Relaxed structures: I4/mmm Ca4As2O(101) on R-3m RbHoS2(11-20)

3 cells of Ca4As2O(101) on 2 of RbHoS2(11-20), with [1-1-1] along [1-10-1]; the film is strained by +2.2% and −4.7% in the plane and +1.1% along its normal. The learned potential PET-MAD placed the film on the substrate, for up to three pairs of terminations. DFT then relaxed up to 6 Å on each side of the interface, with the rest of the substrate held and the rest of the film rigid, and the same atoms of each slab alone.

The interface (36 As, 72 Ca, 18 Ho, 18 O, 18 Rb and 36 S atoms), relaxed in r2SCAN+rVV10:
198
Lattice="2.3224 7.6049 0 -11.6119 7.6049 0 0 0 57.6" pbc="T T F"
Rb 0.001 0.001 7.073
Rb -4.644 7.606 7.073
S -7.133 5.215 7.357
S -0.166 5.215 7.357
S -9.119 10 7.357
S -2.151 10 7.357
Ho -2.32 3.806 7.774
Ho -6.965 11.411 7.774
Ho -5.805 3.805 9.288
Ho 1.162 3.805 9.288
Rb -8.127 7.606 9.329
Rb -1.16 7.606 9.329
S -1.11 2.247 9.469
S -3.532 5.362 9.469
S -5.755 9.852 9.469
S -8.177 12.967 9.469
S -6.972 5.257 11.443
S -0.005 5.257 11.443
S -9.282 9.954 11.442
S -2.315 9.954 11.442
Ho -2.322 3.804 11.52
Rb -11.608 7.604 11.483
Rb -4.641 7.604 11.483
Ho -6.967 11.409 11.52
S -1.161 2.338 13.49
Ho -5.806 3.802 13.49
Ho 1.161 3.802 13.49
S -3.484 5.267 13.49
Rb -8.128 7.605 13.49
Rb -1.161 7.605 13.49
S -5.806 9.943 13.49
S -8.128 12.872 13.49
Rb 0 0 15.501
Ho -2.322 3.802 15.501
S -6.967 5.267 15.501
S 0 5.267 15.501
Rb -4.645 7.605 15.501
S -9.29 9.943 15.501
S -2.322 9.943 15.501
Ho -6.967 11.407 15.501
S -1.161 2.338 17.512
Ho -5.806 3.802 17.512
Ho 1.161 3.802 17.512
S -3.484 5.267 17.512
Rb -8.128 7.605 17.512
Rb -1.161 7.605 17.512
S -5.806 9.943 17.512
S -8.128 12.872 17.512
S -6.965 5.29 19.434
Rb 2.253 7.574 19.5
S -9.305 9.934 19.452
S -2.308 9.941 19.549
Ho -6.952 11.424 19.491
Ho -2.323 3.767 19.594
Rb -4.595 7.596 19.588
S 0.001 5.21 19.653
Rb -8.216 7.654 21.19
Ho -5.789 3.876 21.487
S -5.798 10.062 21.495
Ho -10.432 11.237 21.526
S -8.176 12.791 21.509
S -1.185 2.202 21.636
S -3.441 5.225 21.71
Rb -1.24 7.539 21.976
S -7.029 5.677 23.182
Rb 1.88 7.113 23.318
Rb -4.883 7.939 23.464
S -2.527 10.083 23.542
S -8.891 9.662 23.641
Ho -6.773 11.592 23.567
S -0.036 4.652 23.691
Ho -2.524 3.583 23.76
Ca 0.3 2.172 24.988
Ca -8.367 7.278 25
Ca -5.476 4.977 25.364
As -5.075 10.682 25.758
As -0.031 8.636 25.881
As -8.165 13.255 25.86
Ca -3.058 8.333 26.07
Ca 0.381 5.47 26.236
As -2.754 5.244 26.488
Ca -7.734 10.253 26.477
As -6.405 7.415 27.023
As -10.37 10.137 27.492
Ca -5.815 12.838 27.893
Ca -0.225 0.235 27.959
Ca -3.713 2.851 28.049
O -2.972 8.588 28.378
O 0.703 5.899 28.534
Ca -1.211 7.139 28.493
Ca -5.048 9.677 28.455
O -7.077 10.877 28.62
Ca -8.933 12.262 28.609
Ca -4.554 6.442 29.11
Ca -0.437 3.847 29.45
Ca -8.325 8.946 29.436
As -5.953 4.177 30.182
As -2.104 1.652 30.264
As -9.867 6.702 30.265
Ca 1.074 6.367 30.756
Ca -2.796 8.901 30.756
Ca -6.667 11.436 30.756
As -1.925 6.031 31.32
As -5.796 8.566 31.32
As -9.667 11.101 31.32
Ca -3.455 3.801 32.222
Ca -7.326 6.336 32.222
Ca -11.197 8.871 32.222
O 1.415 6.873 32.952
Ca -0.521 8.14 32.952
O -2.456 9.408 32.952
Ca -4.392 10.675 32.952
O -6.326 11.943 32.952
Ca -8.263 13.21 32.952
Ca 0.09 4.876 33.684
Ca -3.78 7.411 33.684
Ca -7.651 9.945 33.684
As -1.435 2.643 34.586
As -5.306 5.178 34.586
As -9.176 7.713 34.586
Ca 1.756 7.381 35.148
Ca -2.115 9.916 35.148
Ca -5.985 12.451 35.148
As -1.244 7.046 35.711
As -5.114 9.581 35.711
As -8.985 12.115 35.711
Ca -2.774 4.816 36.613
Ca -6.644 7.351 36.613
Ca -10.515 9.886 36.613
O -0.226 0.283 37.343
Ca -2.162 1.55 37.344
O -4.096 2.817 37.343
Ca -6.033 4.085 37.344
O -7.967 5.353 37.343
Ca -9.903 6.62 37.344
Ca 0.772 5.89 38.075
Ca -3.099 8.425 38.075
Ca -6.969 10.96 38.075
As -0.753 3.658 38.977
As -4.624 6.193 38.977
As -8.495 8.728 38.977
Ca 0.115 0.791 39.539
Ca -3.755 3.326 39.539
Ca -7.626 5.861 39.539
As -0.562 8.06 40.102
As -4.433 10.595 40.102
As -8.303 13.13 40.102
Ca -2.092 5.83 41.004
Ca -5.963 8.365 41.004
Ca -9.833 10.9 41.004
Ca -1.481 2.565 41.735
O -3.415 3.832 41.734
Ca -5.351 5.1 41.735
O -7.285 6.367 41.734
Ca -9.222 7.635 41.735
O -11.156 8.902 41.734
Ca 1.454 6.905 42.466
Ca -2.417 9.44 42.466
Ca -6.288 11.975 42.466
As -0.072 4.673 43.368
As -3.942 7.207 43.368
As -7.813 9.742 43.368
Ca -3.074 4.34 43.93
Ca -6.944 6.875 43.93
Ca -10.815 9.41 43.93
As -2.203 1.47 44.494
As -6.073 4.005 44.494
As -9.944 6.54 44.494
Ca -1.41 6.845 45.395
Ca -5.281 9.38 45.395
Ca -9.152 11.915 45.395
Ca -0.787 3.605 46.106
O -2.721 4.87 46.108
Ca -4.657 6.14 46.106
O -6.591 7.405 46.108
Ca -8.528 8.675 46.106
O -10.462 9.94 46.108
Ca -0.184 0.345 46.768
Ca -4.055 2.88 46.768
Ca -7.925 5.415 46.768
As 0.604 5.685 47.716
As -3.267 8.22 47.716
As -7.138 10.755 47.716
Ca -2.491 5.212 48.4
Ca -6.361 7.747 48.4
Ca -10.232 10.282 48.4
As -1.521 2.476 48.756
As -5.392 5.011 48.756
As -9.263 7.546 48.756
Ca -0.776 7.8 49.298
Ca -4.647 10.335 49.298
Ca -8.518 12.87 49.298
O -1.849 6.178 50.392
O -5.72 8.713 50.392
O -9.591 11.248 50.392
Ca -0.199 4.479 50.495
Ca -4.069 7.014 50.495
Ca -7.94 9.549 50.495

The strained slab of I4/mmm Ca4As2O(101) alone (36 As, 72 Ca and 18 O atoms), relaxed in r2SCAN+rVV10:
126
Lattice="2.3224 7.6049 0 -11.6119 7.6049 0 0 0 38.4" pbc="T T F"
Ca -1.298 2.856 6.689
Ca -5.169 5.391 6.69
Ca -9.04 7.926 6.691
As -0.415 8.327 7.312
As -4.286 10.861 7.309
As -8.158 13.396 7.309
Ca 0.574 5.616 7.436
Ca -3.295 8.151 7.436
Ca -7.166 10.685 7.436
As -2.582 5.102 8.048
As -6.454 7.637 8.052
As -10.324 10.172 8.051
Ca -0.233 0.299 9.205
Ca -4.101 2.834 9.205
Ca -7.974 5.369 9.204
O 0.725 5.855 9.759
Ca -1.198 7.138 9.79
O -3.146 8.39 9.759
Ca -5.067 9.677 9.789
O -7.016 10.926 9.758
Ca -8.938 12.211 9.788
Ca -0.566 3.913 10.478
Ca -4.441 6.451 10.477
Ca -8.309 8.985 10.479
As -2.103 1.671 11.46
As -5.973 4.206 11.461
As -9.844 6.741 11.46
Ca 1.065 6.361 11.971
Ca -2.806 8.896 11.971
Ca -6.676 11.43 11.971
As -1.935 6.025 12.535
As -5.806 8.56 12.535
As -9.676 11.095 12.535
Ca -3.465 3.795 13.437
Ca -7.336 6.33 13.437
Ca -11.206 8.865 13.437
O 1.405 6.867 14.167
Ca -0.531 8.134 14.167
O -2.465 9.402 14.167
Ca -4.402 10.669 14.167
O -6.336 11.937 14.167
Ca -8.272 13.204 14.167
Ca 0.081 4.87 14.898
Ca -3.79 7.405 14.898
Ca -7.661 9.94 14.898
As -1.444 2.637 15.8
As -5.315 5.172 15.8
As -9.186 7.707 15.8
Ca 1.746 7.375 16.362
Ca -2.124 9.91 16.362
Ca -5.995 12.445 16.362
As -1.253 7.04 16.926
As -5.124 9.575 16.926
As -8.995 12.11 16.926
Ca -2.783 4.81 17.828
Ca -6.654 7.345 17.828
Ca -10.525 9.88 17.828
O -0.235 0.277 18.558
Ca -2.172 1.544 18.558
O -4.106 2.812 18.558
Ca -6.042 4.079 18.558
O -7.977 5.347 18.558
Ca -9.913 6.614 18.558
Ca 0.762 5.884 19.29
Ca -3.108 8.419 19.29
Ca -6.979 10.954 19.29
As -0.763 3.652 20.191
As -4.633 6.187 20.191
As -8.504 8.722 20.191
Ca 0.106 0.785 20.753
Ca -3.765 3.32 20.753
Ca -7.635 5.855 20.753
As -0.572 8.054 21.317
As -4.442 10.589 21.317
As -8.313 13.124 21.317
Ca -2.102 5.824 22.219
Ca -5.972 8.359 22.219
Ca -9.843 10.894 22.219
Ca -1.49 2.559 22.95
O -3.424 3.826 22.949
Ca -5.361 5.094 22.95
O -7.295 6.361 22.949
Ca -9.231 7.629 22.95
O -11.166 8.896 22.949
Ca 1.444 6.899 23.681
Ca -2.427 9.434 23.681
Ca -6.297 11.969 23.681
As -0.081 4.667 24.583
As -3.952 7.202 24.583
As -7.822 9.736 24.583
Ca -3.083 4.335 25.145
Ca -6.954 6.869 25.145
Ca -10.825 9.404 25.145
As -2.212 1.464 25.708
As -6.083 3.999 25.708
As -9.954 6.534 25.708
Ca -1.42 6.839 26.61
Ca -5.291 9.374 26.61
Ca -9.161 11.909 26.61
Ca -0.796 3.599 27.321
O -2.73 4.864 27.323
Ca -4.667 6.134 27.321
O -6.601 7.399 27.323
Ca -8.537 8.669 27.321
O -10.472 9.934 27.323
Ca -0.194 0.339 27.983
Ca -4.064 2.874 27.983
Ca -7.935 5.409 27.983
As 0.594 5.679 28.931
As -3.276 8.214 28.931
As -7.147 10.749 28.931
Ca -2.5 5.206 29.615
Ca -6.371 7.741 29.615
Ca -10.241 10.276 29.615
As -1.531 2.47 29.97
As -5.402 5.005 29.97
As -9.272 7.54 29.97
Ca -0.786 7.794 30.513
Ca -4.656 10.329 30.513
Ca -8.527 12.864 30.513
O -1.859 6.172 31.607
O -5.73 8.707 31.607
O -9.6 11.242 31.607
Ca -0.209 4.474 31.709
Ca -4.079 7.008 31.709
Ca -7.95 9.543 31.709

The interface (36 As, 72 Ca, 18 Ho, 18 O, 18 Rb and 36 S atoms), relaxed in r2SCAN+rVV10:
198
Lattice="2.3224 7.6049 0 -11.6119 7.6049 0 0 0 57.6" pbc="T T F"
Rb 0.001 0.001 7.077
Rb -4.644 7.606 7.077
S -7.133 5.215 7.361
S -0.166 5.215 7.361
S -9.119 10 7.361
S -2.151 10 7.361
Ho -2.32 3.806 7.778
Ho -6.965 11.411 7.778
Ho -5.805 3.805 9.293
Ho 1.162 3.805 9.293
Rb -8.127 7.606 9.334
Rb -1.16 7.606 9.334
S -1.11 2.247 9.473
S -3.532 5.362 9.473
S -5.755 9.852 9.473
S -8.177 12.967 9.473
S -6.972 5.257 11.448
S -0.005 5.257 11.448
S -9.282 9.954 11.447
S -2.315 9.954 11.447
Ho -2.322 3.804 11.524
Rb -11.608 7.604 11.488
Rb -4.641 7.604 11.488
Ho -6.967 11.409 11.524
S -1.161 2.338 13.494
Ho -5.806 3.802 13.494
Ho 1.161 3.802 13.494
S -3.484 5.267 13.494
Rb -8.128 7.605 13.494
Rb -1.161 7.605 13.494
S -5.806 9.943 13.494
S -8.128 12.872 13.494
Rb 0 0 15.505
Ho -2.322 3.802 15.505
S -6.967 5.267 15.505
S 0 5.267 15.505
Rb -4.645 7.605 15.505
S -9.29 9.943 15.505
S -2.322 9.943 15.505
Ho -6.967 11.407 15.505
S -1.161 2.338 17.517
Ho -5.806 3.802 17.517
Ho 1.161 3.802 17.517
S -3.484 5.267 17.517
Rb -8.128 7.605 17.517
Rb -1.161 7.605 17.517
S -5.806 9.943 17.517
S -8.128 12.872 17.517
S -2.289 9.927 19.407
Ho -2.306 3.801 19.518
S -7.002 5.269 19.482
S 0.02 5.254 19.517
Rb -4.641 7.56 19.527
Ho -6.985 11.423 19.496
Rb -11.581 7.645 19.552
S -9.316 10.032 19.664
Rb -1.139 7.579 21.28
Ho -5.742 3.776 21.44
S -3.479 5.212 21.516
S -5.772 9.818 21.503
S -1.067 2.324 21.604
S -8.135 13.011 21.591
Ho 1.119 4.005 21.734
Rb -8.176 7.67 21.745
S -2.235 9.756 23.179
S -6.888 5.198 23.348
Ho -6.783 11.408 23.283
Ho -2.378 3.591 23.512
S -0.505 5.428 23.505
Rb -4.58 7.362 23.635
Rb -11.31 8.127 23.972
S -9.261 10.576 23.983
Ca -0.93 7.727 25.216
Ca -4.005 10.602 25.209
O -6.426 11.155 25.39
O 1.339 6.352 25.696
Ca -8.392 12.911 25.676
O -2.972 8.562 25.781
As -1.766 2.451 26.273
Ca 0.174 4.563 26.275
Ca -7.784 9.627 26.445
Ca -3.909 7.175 27.099
As -5.312 4.83 27.235
As -9.265 7.36 27.194
Ca 1.641 7.448 27.494
Ca -2.081 9.679 27.545
Ca -5.876 12.139 27.496
As -9.042 11.717 28.244
As -1.232 6.728 28.304
As -5.277 9.303 28.407
Ca -2.844 4.504 29.195
Ca -6.828 7.028 29.195
Ca -10.361 9.462 29.318
O 2.05 7.646 29.817
O -1.768 10.111 29.82
Ca -3.769 11.361 29.848
O -5.716 12.63 29.831
Ca -7.698 13.822 29.769
Ca 0.094 8.818 29.924
Ca 0.715 5.567 30.572
Ca -3.156 8.102 30.572
Ca -7.026 10.637 30.572
As -0.81 3.335 31.474
As -4.681 5.87 31.474
As -8.551 8.405 31.474
Ca 0.059 0.468 32.036
Ca -3.812 3.003 32.036
Ca -7.683 5.538 32.036
As -0.619 7.737 32.6
As -4.489 10.272 32.6
As -8.36 12.807 32.6
Ca -2.149 5.508 33.502
Ca -6.019 8.043 33.502
Ca -9.89 10.577 33.502
Ca -1.537 2.242 34.232
O -3.471 3.509 34.232
Ca -5.408 4.777 34.232
O -7.342 6.044 34.232
Ca -9.278 7.312 34.232
O -11.213 8.579 34.232
Ca 1.397 6.582 34.963
Ca -2.474 9.117 34.963
Ca -6.344 11.652 34.963
As -0.128 4.35 35.865
As -3.999 6.885 35.865
As -7.87 9.42 35.865
Ca -3.13 4.018 36.427
Ca -7.001 6.553 36.427
Ca -10.872 9.088 36.427
As 0.063 8.752 36.991
As -3.808 11.287 36.991
As -7.678 13.822 36.991
Ca -1.467 6.522 37.893
Ca -5.338 9.057 37.893
Ca -9.208 11.592 37.893
Ca -0.856 3.257 38.623
O -2.79 4.524 38.623
Ca -4.726 5.792 38.623
O -6.66 7.059 38.623
Ca -8.597 8.326 38.623
O -10.531 9.594 38.623
Ca 2.079 7.597 39.355
Ca -1.792 10.132 39.355
Ca -5.663 12.667 39.355
As 0.553 5.364 40.257
As -3.317 7.899 40.257
As -7.188 10.434 40.257
Ca -2.449 5.032 40.819
Ca -6.319 7.567 40.819
Ca -10.19 10.102 40.819
As -1.578 2.162 41.382
As -5.448 4.697 41.382
As -9.319 7.232 41.382
Ca -0.786 7.537 42.284
Ca -4.656 10.072 42.284
Ca -8.527 12.607 42.284
Ca -0.174 4.271 43.014
O -2.108 5.538 43.014
Ca -4.045 6.806 43.014
O -5.979 8.073 43.014
Ca -7.915 9.341 43.014
O -9.85 10.608 43.014
Ca -3.433 3.541 43.746
Ca -7.303 6.076 43.746
Ca -11.174 8.611 43.746
As 1.235 6.379 44.648
As -2.636 8.914 44.648
As -6.506 11.449 44.648
Ca -1.767 6.047 45.21
Ca -5.638 8.582 45.21
Ca -9.508 11.117 45.21
As -0.925 3.129 45.712
As -4.795 5.664 45.712
As -8.666 8.199 45.712
Ca -0.139 8.483 46.711
Ca -4.01 11.018 46.711
Ca -7.88 13.553 46.711
Ca 0.489 5.258 47.384
O -1.433 6.543 47.42
Ca -3.382 7.793 47.384
O -5.304 9.078 47.42
Ca -7.253 10.328 47.384
O -9.174 11.613 47.42
Ca -2.806 4.491 47.967
Ca -6.676 7.026 47.967
Ca -10.547 9.561 47.967
As 1.865 7.294 49.118
As -2.006 9.829 49.118
As -5.876 12.364 49.118
Ca -1.283 6.777 49.74
Ca -5.154 9.312 49.74
Ca -9.024 11.847 49.74
As -0.297 4.068 49.856
As -4.168 6.603 49.856
As -8.039 9.138 49.856
Ca -1.743 1.937 50.495
Ca -5.613 4.472 50.495
Ca -9.484 7.006 50.495

The strained slab of I4/mmm Ca4As2O(101) alone (36 As, 72 Ca and 18 O atoms), relaxed in r2SCAN+rVV10:
126
Lattice="2.3224 7.6049 0 -11.6119 7.6049 0 0 0 38.4" pbc="T T F"
Ca -0.492 7.914 6.702
Ca -4.363 10.449 6.702
Ca -8.234 12.984 6.701
O 1.164 6.229 6.784
O -2.707 8.764 6.784
O -6.578 11.3 6.784
Ca 0.095 4.606 7.885
Ca -3.776 7.141 7.885
Ca -7.646 9.676 7.885
As -1.479 2.338 8.407
As -5.35 4.874 8.406
As -9.22 7.409 8.406
Ca 1.813 7.202 8.766
Ca -2.058 9.736 8.766
Ca -5.929 12.272 8.765
As -1.282 6.722 9.459
As -5.153 9.257 9.459
As -9.024 11.792 9.46
Ca -2.814 4.466 10.409
Ca -6.684 7.001 10.409
Ca -10.555 9.536 10.409
O 2.047 7.549 11.064
Ca 0.113 8.817 11.058
O -1.824 10.083 11.063
Ca -3.758 11.352 11.058
O -5.694 12.618 11.063
Ca -7.628 13.887 11.058
Ca 0.731 5.569 11.788
Ca -3.139 8.104 11.788
Ca -7.01 10.639 11.788
As -0.794 3.337 12.69
As -4.665 5.872 12.69
As -8.535 8.407 12.69
Ca 0.075 0.47 13.252
Ca -3.796 3.005 13.252
Ca -7.667 5.54 13.252
As -0.603 7.739 13.815
As -4.473 10.274 13.815
As -8.344 12.809 13.815
Ca -2.133 5.509 14.717
Ca -6.003 8.044 14.717
Ca -9.874 10.579 14.717
Ca -1.521 2.244 15.448
O -3.455 3.511 15.447
Ca -5.392 4.779 15.448
O -7.326 6.046 15.447
Ca -9.262 7.314 15.448
O -11.197 8.581 15.447
Ca 1.413 6.584 16.179
Ca -2.458 9.119 16.179
Ca -6.328 11.654 16.179
As -0.112 4.352 17.081
As -3.983 6.887 17.081
As -7.854 9.422 17.081
Ca -3.114 4.02 17.643
Ca -6.985 6.554 17.643
Ca -10.856 9.089 17.643
As 0.079 8.754 18.206
As -3.792 11.289 18.206
As -7.662 13.824 18.206
Ca -1.451 6.524 19.108
Ca -5.322 9.059 19.108
Ca -9.193 11.594 19.108
Ca -0.84 3.259 19.839
O -2.774 4.526 19.838
Ca -4.71 5.794 19.839
O -6.644 7.061 19.838
Ca -8.581 8.329 19.839
O -10.515 9.596 19.838
Ca 2.095 7.599 20.57
Ca -1.776 10.134 20.57
Ca -5.647 12.669 20.57
As 0.569 5.366 21.472
As -3.301 7.901 21.472
As -7.172 10.436 21.472
Ca -2.433 5.034 22.034
Ca -6.303 7.569 22.034
Ca -10.174 10.104 22.034
As -1.562 2.164 22.598
As -5.432 4.699 22.598
As -9.303 7.234 22.598
Ca -0.77 7.539 23.499
Ca -4.64 10.074 23.499
Ca -8.511 12.609 23.499
Ca -0.158 4.273 24.23
O -2.092 5.54 24.23
Ca -4.029 6.808 24.23
O -5.963 8.075 24.23
Ca -7.899 9.343 24.23
O -9.834 10.61 24.23
Ca -3.417 3.543 24.961
Ca -7.287 6.078 24.961
Ca -11.158 8.613 24.961
As 1.251 6.381 25.863
As -2.62 8.916 25.863
As -6.49 11.451 25.863
Ca -1.751 6.049 26.425
Ca -5.622 8.584 26.425
Ca -9.492 11.119 26.425
As -0.909 3.131 26.927
As -4.779 5.666 26.927
As -8.65 8.201 26.927
Ca -0.123 8.485 27.926
Ca -3.994 11.02 27.926
Ca -7.864 13.555 27.926
Ca 0.505 5.261 28.6
O -1.417 6.545 28.636
Ca -3.366 7.795 28.6
O -5.288 9.08 28.636
Ca -7.237 10.33 28.6
O -9.158 11.615 28.636
Ca -2.79 4.493 29.183
Ca -6.66 7.028 29.183
Ca -10.531 9.563 29.183
As 1.881 7.296 30.334
As -1.99 9.831 30.334
As -5.86 12.366 30.334
Ca -1.267 6.779 30.956
Ca -5.138 9.314 30.956
Ca -9.008 11.849 30.956
As -0.282 4.07 31.071
As -4.152 6.605 31.071
As -8.023 9.14 31.071
Ca -1.727 1.939 31.71
Ca -5.597 4.474 31.71
Ca -9.468 7.008 31.71
